Relaxed structures: Fm-3m Cs2ZrCl6(111) on Fm-3m Cs2TeCl6(111)

1 cell of Cs2ZrCl6(111) on 1 of Cs2TeCl6(111), with [01-1] along [10-1]; the film is strained by +0.6% and +0.6% in the plane and −0.1% along its normal. The learned potential PET-MAD placed the film on the substrate, for up to three pairs of terminations. DFT then relaxed up to 6 Å on each side of the interface, with the rest of the substrate held and the rest of the film rigid, and the same atoms of each slab alone.

The interface (48 Cl, 16 Cs, 4 Te and 4 Zr atoms), relaxed in r2SCAN+rVV10:
72
Lattice="7.3418 0 0 -3.6709 6.3582 0 0 0 60.48" pbc="T T F"
Cl 1.823 1.06 7.826
Cl 5.518 1.053 7.83
Cl 3.67 4.254 7.819
Cs 0.005 4.24 7.899
Te 0.003 0.001 9.262
Cl 0.001 2.074 10.77
Cs 3.676 2.125 10.84
Cl -1.871 5.323 10.771
Cl 1.874 5.322 10.77
Cs 0 0 13.824
Cl 3.671 0.037 13.851
Cl 1.868 3.161 13.851
Cl 5.474 3.161 13.851
Te 3.671 2.119 15.323
Cl 1.868 1.078 16.795
Cl 5.474 1.078 16.795
Cs 0 4.239 16.821
Cl 3.671 4.202 16.795
Cs 3.671 2.119 19.819
Cl 0 2.157 19.845
Cl -1.803 5.28 19.845
Cl 1.803 5.28 19.845
Te 0 4.239 21.317
Cs 0 0 22.816
Cl -1.803 3.198 22.79
Cl 1.803 3.198 22.79
Cl 0 6.321 22.79
Cl 1.798 1.035 25.85
Cs -0.004 4.238 25.814
Cl 5.534 1.034 25.859
Cl 3.664 4.27 25.857
Te 3.672 6.354 27.336
Cl 0.005 2.084 28.805
Cs 3.679 2.11 28.837
Cl -1.858 5.31 28.808
Cl 1.867 5.313 28.82
Cs -3.662 6.343 31.838
Cl 3.669 0.085 31.902
Cl 1.922 3.115 31.903
Cl 5.42 3.113 31.9
Zr 3.671 2.105 33.331
Cl 1.921 1.094 34.757
Cl 5.419 1.09 34.758
Cl 3.673 4.124 34.76
Cs 0.004 4.224 34.801
Cs 3.684 2.1 37.812
Cl 0.025 2.204 37.857
Cl -1.742 5.221 37.858
Cl 1.755 5.236 37.859
Zr 0.012 4.221 39.29
Cl -1.728 3.201 40.723
Cl 1.764 3.222 40.723
Cl 0.001 6.237 40.723
Cs -3.658 6.34 40.77
Cl 1.755 0.997 43.809
Cl 5.6 0.982 43.808
Cs 0.013 4.22 43.762
Cl 3.696 4.324 43.807
Zr -3.659 6.34 45.24
Cl 0.001 1.999 46.673
Cs 3.683 2.101 46.72
Cl -1.907 5.341 46.673
Cl 1.943 5.32 46.673
Cs -3.66 6.342 49.714
Cl 3.686 0.092 49.804
Cl 1.944 3.1 49.802
Cl 5.419 3.1 49.803
Zr 3.681 2.1 51.267
Cs 0.016 4.225 52.585
Cl 1.918 1.078 52.654
Cl 5.443 1.085 52.661
Cl 3.68 4.136 52.655

The strained slab of Fm-3m Cs2ZrCl6(111) alone (24 Cl, 8 Cs and 4 Zr atoms), relaxed in r2SCAN+rVV10:
36
Lattice="7.3418 0 0 -3.6709 6.3582 0 0 0 34.56" pbc="T T F"
Cl 3.682 0.074 6.887
Cl 1.913 3.127 6.892
Cl 5.444 3.13 6.891
Cs -3.651 6.34 6.963
Zr 3.679 2.108 8.278
Cl 1.945 1.098 9.743
Cl 5.415 1.103 9.742
Cl 3.68 4.109 9.749
Cs 0.013 4.227 9.83
Cs 3.684 2.1 12.824
Cl 0.025 2.204 12.869
Cl -1.742 5.221 12.87
Cl 1.755 5.236 12.871
Zr 0.012 4.221 14.302
Cl -1.728 3.201 15.735
Cl 1.764 3.222 15.735
Cl 0.001 6.237 15.735
Cs -3.658 6.34 15.782
Cl 1.755 0.997 18.821
Cl 5.6 0.982 18.82
Cs 0.013 4.22 18.774
Cl 3.696 4.324 18.819
Zr -3.659 6.34 20.252
Cl 0.001 1.999 21.685
Cs 3.683 2.101 21.732
Cl -1.907 5.341 21.685
Cl 1.943 5.32 21.685
Cs -3.66 6.342 24.726
Cl 3.686 0.092 24.816
Cl 1.944 3.1 24.814
Cl 5.419 3.1 24.815
Zr 3.681 2.1 26.278
Cs 0.016 4.225 27.597
Cl 1.918 1.078 27.666
Cl 5.443 1.085 27.673
Cl 3.68 4.136 27.666
